Relaxed structures: Pbcm CaNb2O4(010) on Pca21 HfO2(210)

2 cells of CaNb2O4(010) on 1 of HfO2(210), with [100] along [001]; the film is strained by −0.2% and −3.0% in the plane and +0.6% along its normal. The learned potential PET-MAD placed the film on the substrate, for up to three pairs of terminations. DFT then relaxed up to 6 Å on each side of the interface, with the rest of the substrate held and the rest of the film rigid, and the same atoms of each slab alone.

The interface (16 Ca, 32 Hf, 32 Nb and 128 O atoms), relaxed in r2SCAN+rVV10:
208
Lattice="5.0371 0 0 0 11.3077 0 0 0 56" pbc="T T F"
O 1.145 0.818 6.922
O 0.89 6.325 6.923
Hf 0.137 10.591 7.593
Hf 2.059 5.002 7.749
O 1.354 8.991 7.706
O 0.923 3.382 7.89
O 3.919 8.879 7.863
O 3.427 3.358 7.969
O 3.421 0.025 8.28
Hf 2.258 1.742 8.313
Hf 0.121 7.396 8.432
O 3.447 6.15 8.637
Hf 2.619 9.496 9.299
O 0.978 5.498 9.442
O 0.901 10.839 9.401
Hf 4.829 3.634 9.585
O 1.148 2.039 10.013
O 1.318 8.009 10.136
O 3.681 1.97 10.212
O 3.848 7.971 10.323
O 3.191 4.414 10.63
Hf 2.591 6.344 10.66
O 3.268 10.613 10.935
Hf 4.982 0.486 10.983
O 0.644 3.852 11.65
Hf 2.443 2.752 11.718
Hf 0.015 8.207 12.003
O 0.719 10.094 12.011
O 1.261 6.49 12.318
O 1.261 1.196 12.506
O 3.779 6.416 12.459
O 3.779 1.123 12.647
O 3.213 8.821 12.927
Hf 2.522 10.729 12.951
O 3.213 3.809 13.261
Hf 0.003 4.918 13.254
Hf 2.522 7.142 14.028
O 0.694 8.252 14.021
Hf 0.003 1.331 14.33
O 0.694 3.239 14.355
O 1.261 10.938 14.634
O 1.261 5.644 14.822
O 3.779 10.864 14.776
O 3.779 5.571 14.963
O 3.213 1.961 15.243
Hf 2.522 3.869 15.267
O 3.213 8.257 15.577
Hf 0.003 9.366 15.57
Hf 2.522 0.283 16.344
O 0.694 1.392 16.337
Hf 0.003 5.779 16.646
O 0.694 7.687 16.671
O 1.261 4.078 16.95
O 3.779 4.004 17.092
O 1.261 10.092 17.138
O 3.779 10.018 17.279
O 3.213 6.409 17.559
Hf 2.522 8.317 17.584
O 3.213 1.397 17.893
Hf 0.003 2.506 17.886
Hf 2.522 4.73 18.66
O 0.694 5.839 18.653
O 0.694 0.827 18.987
Hf 0.003 10.227 18.962
O 1.261 8.525 19.267
O 3.779 8.452 19.408
O 1.261 3.232 19.454
O 3.766 3.093 19.611
O 3.318 10.876 19.886
Hf 2.469 1.397 19.953
O 3.173 5.779 20.217
Hf 4.968 6.896 20.203
Hf 2.537 9.149 20.972
O 1.01 10.525 20.995
Hf 4.966 3.379 21.214
O 0.646 5.238 21.366
O 1.28 1.896 21.677
O 1.128 7.754 21.696
O 3.828 1.555 21.821
O 3.612 7.432 21.909
O 3.259 4.058 22.202
O 3.858 9.867 22.332
Hf 2.325 5.878 22.397
Hf 0.128 0.102 22.615
Hf 2.622 2.443 23.377
Hf 4.771 8.191 23.413
O 1.068 3.748 23.857
O 1.073 9.679 23.875
O 1.455 0.848 24.037
O 0.908 6.515 23.967
O 3.502 6.071 24.163
O 3.859 0.489 24.283
O 3.728 3.307 24.752
O 3.514 8.923 24.755
Hf 4.864 4.933 25.029
Hf 2.508 10.601 25.127
Ca 0.162 1.828 25.486
Ca 2.217 7.342 25.532
O 1.143 5.938 26.948
O 1.277 0.321 26.957
O 3.807 4.632 26.993
O 1.258 8.832 27.006
O 3.65 10.294 27.003
O 3.741 1.734 27.147
O 1.184 3.143 27.077
O 3.761 7.388 27.105
Nb 2.899 3.175 28.338
Nb 0.381 4.575 28.342
Nb 0.375 10.23 28.281
Nb 2.896 0.344 28.389
Nb 0.37 1.748 28.429
Nb 2.903 5.981 28.355
Nb 0.362 7.409 28.35
Nb 2.899 8.826 28.357
O 3.749 4.577 29.639
O 3.764 10.228 29.631
O 1.206 0.296 29.715
O 3.73 1.769 29.699
O 1.226 3.196 29.721
O 1.207 5.986 29.695
O 3.736 7.404 29.668
O 1.204 8.839 29.677
Ca 2.153 1.757 31.3
Ca 2.153 7.411 31.3
Ca 0.182 4.584 31.377
Ca 0.182 10.238 31.377
O 1.13 0.367 32.982
O 3.624 1.757 33.048
O 1.131 3.147 32.982
O 3.644 4.584 33.01
O 1.13 6.02 32.982
O 3.624 7.411 33.048
O 1.131 8.801 32.982
O 3.644 10.238 33.01
Nb 4.48 0.344 34.327
Nb 4.479 3.17 34.327
Nb 1.974 4.584 34.287
Nb 4.48 5.998 34.327
Nb 4.479 8.824 34.327
Nb 1.974 10.238 34.287
Nb 1.974 1.757 34.367
Nb 1.974 7.411 34.367
O 3.645 1.757 35.644
O 3.624 4.584 35.606
O 3.645 7.411 35.644
O 3.624 10.238 35.606
O 1.131 0.322 35.672
O 1.131 3.192 35.672
O 1.131 5.976 35.672
O 1.131 8.846 35.672
Ca 0.182 1.757 37.277
Ca 0.182 7.411 37.277
Ca 2.153 4.584 37.354
Ca 2.153 10.238 37.354
O 1.205 0.367 38.96
O 3.749 1.757 39.026
O 1.206 3.147 38.958
O 3.728 4.584 38.987
O 1.205 6.021 38.96
O 3.749 7.411 39.026
O 1.206 8.801 38.958
O 3.728 10.238 38.987
Nb 2.893 0.344 40.305
Nb 0.361 1.757 40.345
Nb 2.893 3.17 40.304
Nb 0.361 4.584 40.265
Nb 2.893 5.998 40.305
Nb 0.361 7.411 40.345
Nb 2.893 8.824 40.304
Nb 0.361 10.237 40.265
O 3.728 1.757 41.622
O 1.206 3.192 41.65
O 3.749 4.584 41.583
O 3.728 7.411 41.622
O 1.206 8.846 41.65
O 3.749 10.238 41.583
O 1.204 0.322 41.651
O 1.204 5.976 41.651
Ca 2.153 1.757 43.255
Ca 0.182 4.584 43.332
Ca 2.153 7.411 43.255
Ca 0.182 10.238 43.332
O 1.124 0.382 44.918
O 1.123 3.134 44.919
O 1.124 6.036 44.918
O 1.123 8.787 44.919
O 3.635 1.757 45.012
O 3.67 4.583 44.96
O 3.635 7.411 45.012
O 3.67 10.237 44.96
Nb 1.984 4.582 46.178
Nb 1.984 10.236 46.178
Nb 4.484 0.353 46.296
Nb 1.981 1.756 46.323
Nb 4.484 3.158 46.297
Nb 4.484 6.007 46.296
Nb 1.981 7.41 46.323
Nb 4.484 8.812 46.297
O 1.146 0.296 47.557
O 3.632 1.754 47.564
O 1.149 3.217 47.561
O 3.616 4.582 47.562
O 1.146 5.95 47.557
O 3.632 7.408 47.564
O 1.149 8.87 47.561
O 3.616 10.236 47.562
Ca 2.009 4.593 49.085
Ca 2.009 10.247 49.085

The strained slab of Pbcm CaNb2O4(010) alone (16 Ca, 32 Nb and 64 O atoms), relaxed in r2SCAN+rVV10:
112
Lattice="5.0371 0 0 0 11.3077 0 0 0 38.4" pbc="T T F"
Ca 0.276 1.812 7.454
Ca 2.02 7.466 7.521
O 3.708 1.812 8.946
O 1.159 6.075 8.931
O 3.656 7.466 8.94
O 1.159 8.857 8.931
O 1.124 0.455 8.951
O 1.124 3.17 8.951
O 3.656 4.638 8.968
O 3.656 10.294 8.968
Nb 2.83 0.39 10.225
Nb 2.83 3.234 10.225
Nb 0.297 4.639 10.188
Nb 0.298 10.292 10.188
Nb 0.291 1.812 10.339
Nb 2.834 6.032 10.252
Nb 0.284 7.466 10.259
Nb 2.834 8.9 10.252
O 3.691 4.628 11.52
O 3.691 10.304 11.52
O 1.149 0.358 11.601
O 3.637 1.812 11.56
O 1.149 3.267 11.601
O 1.131 6.035 11.581
O 3.662 7.466 11.553
O 1.131 8.897 11.581
Ca 2.092 1.814 13.179
Ca 2.092 7.468 13.179
Ca 0.121 4.641 13.256
Ca 0.121 10.295 13.256
O 1.069 0.424 14.861
O 3.563 1.814 14.927
O 1.069 3.205 14.861
O 3.583 4.641 14.889
O 1.069 6.078 14.861
O 3.563 7.468 14.927
O 1.069 8.859 14.861
O 3.583 10.295 14.889
Nb 4.418 0.401 16.206
Nb 1.913 1.814 16.246
Nb 4.418 3.228 16.206
Nb 1.913 4.641 16.166
Nb 4.418 6.055 16.206
Nb 1.913 7.468 16.246
Nb 4.418 8.882 16.206
Nb 1.913 10.295 16.166
O 3.584 1.815 17.523
O 3.563 4.641 17.485
O 3.584 7.468 17.523
O 3.563 10.295 17.485
O 1.07 0.38 17.551
O 1.069 3.249 17.551
O 1.07 6.034 17.551
O 1.069 8.903 17.551
Ca 0.121 1.814 19.156
Ca 2.092 4.641 19.233
Ca 0.121 7.468 19.156
Ca 2.092 10.295 19.233
O 1.144 0.424 20.839
O 1.144 3.204 20.837
O 1.144 6.078 20.839
O 1.144 8.858 20.837
O 3.688 1.814 20.905
O 3.667 4.641 20.867
O 3.688 7.468 20.905
O 3.667 10.295 20.867
Nb 0.3 4.641 22.144
Nb 0.3 10.295 22.144
Nb 2.831 0.401 22.184
Nb 0.3 1.814 22.224
Nb 2.832 3.227 22.184
Nb 2.831 6.055 22.184
Nb 0.3 7.468 22.224
Nb 2.832 8.881 22.184
O 1.143 0.38 23.53
O 3.667 1.814 23.501
O 1.144 3.249 23.529
O 3.688 4.641 23.463
O 1.143 6.034 23.53
O 3.667 7.468 23.501
O 1.144 8.903 23.529
O 3.688 10.295 23.463
Ca 2.092 1.814 25.134
Ca 2.092 7.468 25.134
Ca 0.121 4.641 25.211
Ca 0.121 10.295 25.211
O 1.062 0.439 26.798
O 1.062 3.191 26.798
O 3.609 4.64 26.839
O 1.062 6.093 26.798
O 1.062 8.845 26.798
O 3.609 10.294 26.839
O 3.574 1.814 26.891
O 3.574 7.468 26.891
Nb 1.923 4.64 28.057
Nb 1.923 10.293 28.057
Nb 4.423 0.41 28.175
Nb 1.92 1.813 28.202
Nb 4.423 3.216 28.176
Nb 4.423 6.064 28.175
Nb 1.92 7.467 28.202
Nb 4.423 8.87 28.176
O 1.085 0.353 29.436
O 3.571 1.811 29.443
O 1.088 3.274 29.44
O 3.555 4.64 29.441
O 1.085 6.007 29.436
O 3.571 7.465 29.443
O 1.088 8.928 29.44
O 3.555 10.293 29.441
Ca 1.947 4.65 30.964
Ca 1.947 10.304 30.964

The interface (16 Ca, 32 Hf, 32 Nb and 128 O atoms), relaxed in r2SCAN+rVV10:
208
Lattice="5.0371 0 0 0 11.3077 0 0 0 56" pbc="T T F"
O 1.145 0.818 6.825
O 0.89 6.325 6.827
Hf 0.137 10.591 7.496
O 1.354 8.991 7.61
Hf 2.059 5.002 7.652
O 0.923 3.382 7.793
O 3.919 8.879 7.766
O 3.427 3.358 7.872
O 3.421 0.025 8.183
Hf 2.258 1.742 8.216
Hf 0.121 7.396 8.335
O 3.447 6.15 8.54
Hf 2.619 9.496 9.202
O 0.978 5.498 9.346
O 0.901 10.839 9.304
Hf 4.829 3.634 9.489
O 1.148 2.039 9.916
O 1.318 8.009 10.039
O 3.681 1.97 10.115
O 3.848 7.971 10.227
O 3.191 4.414 10.534
Hf 2.591 6.344 10.563
O 3.268 10.613 10.839
Hf 4.982 0.486 10.886
Hf 2.443 2.752 11.621
O 0.644 3.852 11.553
Hf 0.015 8.207 11.906
O 0.719 10.094 11.914
O 1.261 6.49 12.222
O 1.261 1.196 12.409
O 3.779 6.416 12.363
O 3.779 1.123 12.55
O 3.213 8.821 12.83
Hf 2.522 10.729 12.854
O 3.213 3.809 13.164
Hf 0.003 4.918 13.157
Hf 2.522 7.142 13.931
O 0.694 8.252 13.924
Hf 0.003 1.331 14.233
O 0.694 3.239 14.258
O 1.261 10.938 14.538
O 1.261 5.644 14.725
O 3.779 10.864 14.679
O 3.779 5.571 14.866
O 3.213 1.961 15.146
Hf 2.522 3.869 15.171
O 3.213 8.257 15.48
Hf 0.003 9.366 15.473
Hf 2.522 0.283 16.247
O 0.694 1.392 16.24
Hf 0.003 5.779 16.549
O 0.694 7.687 16.574
O 1.261 4.078 16.854
O 3.779 4.004 16.995
O 1.261 10.092 17.041
O 3.779 10.018 17.182
O 3.213 6.409 17.462
Hf 2.522 8.317 17.487
O 3.213 1.397 17.796
Hf 0.003 2.506 17.789
Hf 2.522 4.73 18.563
O 0.694 5.839 18.556
O 0.694 0.827 18.89
Hf 0.003 10.227 18.866
O 1.261 8.525 19.17
O 3.779 8.452 19.311
O 1.261 3.232 19.357
O 3.792 3.154 19.502
Hf 2.523 1.447 19.798
O 3.206 10.848 19.766
O 3.176 5.835 20.129
Hf 4.995 6.91 20.096
Hf 2.488 9.166 20.856
O 0.735 10.321 20.898
Hf 5.025 3.387 21.191
O 0.658 5.269 21.273
O 1.262 1.734 21.486
O 3.818 1.559 21.604
O 1.221 7.655 21.625
O 3.711 7.548 21.84
O 3.195 4.004 22.029
Hf 2.445 5.881 22.256
O 3.352 10.179 22.404
Hf 0.072 0.134 22.528
Hf 2.553 2.319 23.11
O 0.762 3.502 23.372
Hf 4.982 7.781 23.402
O 0.896 9.607 23.561
O 1.417 0.786 23.923
O 3.815 5.965 23.955
O 1.242 6.337 23.989
O 3.84 0.657 24.102
Hf 2.63 10.315 24.287
O 3.628 8.658 24.585
O 3.321 3.374 24.651
Hf 4.861 4.525 24.896
Ca 2.632 7.069 25.728
Ca 2.819 1.587 25.935
O 4.507 4.343 27.003
O 1.93 0.041 27.191
O 1.877 5.683 27.204
O 4.412 7.132 27.159
O 1.893 8.581 27.185
O 4.466 1.506 27.274
O 1.889 2.947 27.27
O 4.406 10.002 27.265
Nb 1.067 1.492 28.528
Nb 3.601 2.922 28.539
Nb 1.06 4.33 28.528
Nb 3.588 5.739 28.485
Nb 1.044 7.15 28.477
Nb 3.584 8.567 28.5
Nb 1.048 9.97 28.51
Nb 3.6 0.071 28.56
O 4.445 1.515 29.84
O 4.429 4.348 29.816
O 4.433 7.136 29.785
O 1.891 8.539 29.849
O 4.432 9.954 29.839
O 1.895 0.086 29.882
O 1.904 2.909 29.884
O 1.896 5.752 29.851
Ca 0.887 1.494 31.543
Ca 2.858 4.321 31.466
Ca 0.887 7.148 31.543
Ca 2.858 9.975 31.466
O 1.835 0.058 33.148
O 1.835 2.931 33.148
O 1.835 5.712 33.148
O 1.835 8.585 33.148
O 4.349 1.494 33.176
O 4.329 4.321 33.215
O 4.349 7.148 33.176
O 4.329 9.975 33.215
Nb 0.147 0.081 34.493
Nb 2.679 1.494 34.454
Nb 0.147 2.908 34.493
Nb 2.679 4.321 34.533
Nb 0.147 5.735 34.493
Nb 2.679 7.148 34.454
Nb 0.147 8.562 34.493
Nb 2.679 9.975 34.533
O 1.835 0.102 35.838
O 4.329 1.494 35.772
O 1.836 2.887 35.839
O 4.35 4.322 35.81
O 1.835 5.756 35.838
O 4.329 7.148 35.772
O 1.836 8.54 35.839
O 4.35 9.975 35.81
Ca 0.887 4.322 37.443
Ca 0.887 9.975 37.443
Ca 2.858 1.494 37.521
Ca 2.858 7.148 37.521
O 1.91 0.057 39.125
O 1.91 2.931 39.126
O 1.91 5.711 39.125
O 1.91 8.585 39.126
O 4.433 1.495 39.154
O 4.454 4.321 39.192
O 4.433 7.148 39.154
O 4.454 9.975 39.192
Nb 1.066 1.494 40.431
Nb 1.066 7.148 40.431
Nb 3.598 0.08 40.471
Nb 3.597 2.908 40.471
Nb 1.066 4.321 40.511
Nb 3.598 5.734 40.471
Nb 3.597 8.562 40.471
Nb 1.066 9.975 40.511
O 4.454 1.494 41.75
O 4.454 7.148 41.75
O 1.91 0.102 41.816
O 1.909 2.887 41.817
O 4.433 4.321 41.788
O 1.91 5.756 41.816
O 1.909 8.54 41.817
O 4.433 9.975 41.788
Ca 2.858 4.321 43.421
Ca 2.858 9.975 43.421
Ca 0.887 1.494 43.498
Ca 0.887 7.148 43.498
O 1.854 0.073 45.096
O 4.325 1.493 45.12
O 1.853 2.916 45.097
O 4.351 4.32 45.136
O 1.854 5.727 45.096
O 4.325 7.146 45.12
O 1.853 8.57 45.097
O 4.351 9.973 45.136
Nb 0.151 0.087 46.419
Nb 2.701 1.492 46.448
Nb 0.15 2.897 46.42
Nb 0.151 5.74 46.419
Nb 2.701 7.146 46.448
Nb 0.15 8.551 46.42
Nb 2.687 4.319 46.457
Nb 2.687 9.973 46.457
O 1.831 0.092 47.747
O 4.369 1.491 47.683
O 1.83 2.892 47.747
O 1.831 5.746 47.747
O 4.369 7.145 47.683
O 1.83 8.546 47.747
O 4.338 4.319 47.76
O 4.338 9.973 47.76
Ca 0.972 4.321 49.132
Ca 0.972 9.975 49.132

The strained slab of Pbcm CaNb2O4(010) alone (16 Ca, 32 Nb and 64 O atoms), relaxed in r2SCAN+rVV10:
112
Lattice="5.0371 0 0 0 11.3077 0 0 0 38.4" pbc="T T F"
Ca 2.764 1.513 7.524
Ca 2.764 7.167 7.524
O 1.921 0.102 8.933
O 4.411 1.513 8.926
O 1.921 2.924 8.933
O 1.921 5.755 8.933
O 4.411 7.167 8.926
O 1.921 8.578 8.933
O 4.414 4.34 9.004
O 4.414 9.994 9.004
Nb 1.057 1.513 10.223
Nb 1.049 4.34 10.23
Nb 1.057 7.167 10.223
Nb 1.049 9.994 10.23
Nb 3.594 0.091 10.261
Nb 3.594 2.935 10.261
Nb 3.594 5.745 10.261
Nb 3.594 8.589 10.261
O 4.44 1.513 11.536
O 4.44 7.167 11.536
O 1.891 0.111 11.587
O 1.891 2.915 11.587
O 4.437 4.34 11.563
O 1.891 5.764 11.587
O 1.891 8.569 11.587
O 4.437 9.994 11.563
Ca 2.848 4.34 13.184
Ca 2.848 9.994 13.184
Ca 0.876 1.513 13.261
Ca 0.876 7.167 13.261
O 1.825 0.077 14.866
O 4.338 1.513 14.894
O 1.824 2.95 14.866
O 4.318 4.34 14.932
O 1.825 5.731 14.866
O 4.338 7.167 14.894
O 1.824 8.604 14.866
O 4.318 9.994 14.932
Nb 0.136 0.1 16.211
Nb 2.668 1.513 16.172
Nb 0.137 2.927 16.211
Nb 0.136 5.754 16.211
Nb 2.668 7.167 16.172
Nb 0.137 8.581 16.211
Nb 2.669 4.34 16.251
Nb 2.669 9.994 16.251
O 4.319 1.513 17.49
O 4.339 4.341 17.528
O 4.319 7.167 17.49
O 4.339 9.994 17.528
O 1.825 0.121 17.556
O 1.825 2.906 17.556
O 1.825 5.775 17.556
O 1.825 8.559 17.556
Ca 2.848 1.513 19.238
Ca 0.876 4.34 19.161
Ca 2.848 7.167 19.238
Ca 0.876 9.994 19.161
O 1.9 0.076 20.842
O 1.899 2.95 20.844
O 1.9 5.73 20.842
O 1.899 8.604 20.844
O 4.423 1.514 20.872
O 4.443 4.34 20.91
O 4.423 7.168 20.872
O 4.443 9.994 20.91
Nb 1.055 1.513 22.149
Nb 1.055 7.167 22.149
Nb 3.587 0.099 22.189
Nb 3.587 2.927 22.189
Nb 1.055 4.34 22.229
Nb 3.587 5.753 22.189
Nb 3.587 8.581 22.189
Nb 1.055 9.994 22.229
O 1.9 0.121 23.534
O 4.443 1.513 23.468
O 1.899 2.906 23.535
O 4.423 4.34 23.506
O 1.9 5.775 23.534
O 4.443 7.167 23.468
O 1.899 8.559 23.535
O 4.423 9.994 23.506
Ca 2.848 4.34 25.139
Ca 2.848 9.994 25.139
Ca 0.876 1.513 25.216
Ca 0.876 7.167 25.216
O 1.844 0.092 26.814
O 4.315 1.512 26.837
O 1.842 2.935 26.815
O 1.844 5.746 26.814
O 4.315 7.165 26.837
O 1.842 8.589 26.815
O 4.341 4.339 26.854
O 4.341 9.992 26.854
Nb 0.14 0.106 28.137
Nb 0.139 2.917 28.138
Nb 0.14 5.759 28.137
Nb 0.139 8.57 28.138
Nb 2.69 1.511 28.166
Nb 2.677 4.338 28.175
Nb 2.69 7.165 28.166
Nb 2.677 9.992 28.175
O 4.358 1.51 29.401
O 4.358 7.164 29.401
O 1.821 0.111 29.465
O 1.819 2.911 29.465
O 4.327 4.338 29.478
O 1.821 5.765 29.465
O 1.819 8.565 29.465
O 4.327 9.992 29.478
Ca 0.962 4.34 30.85
Ca 0.962 9.994 30.85
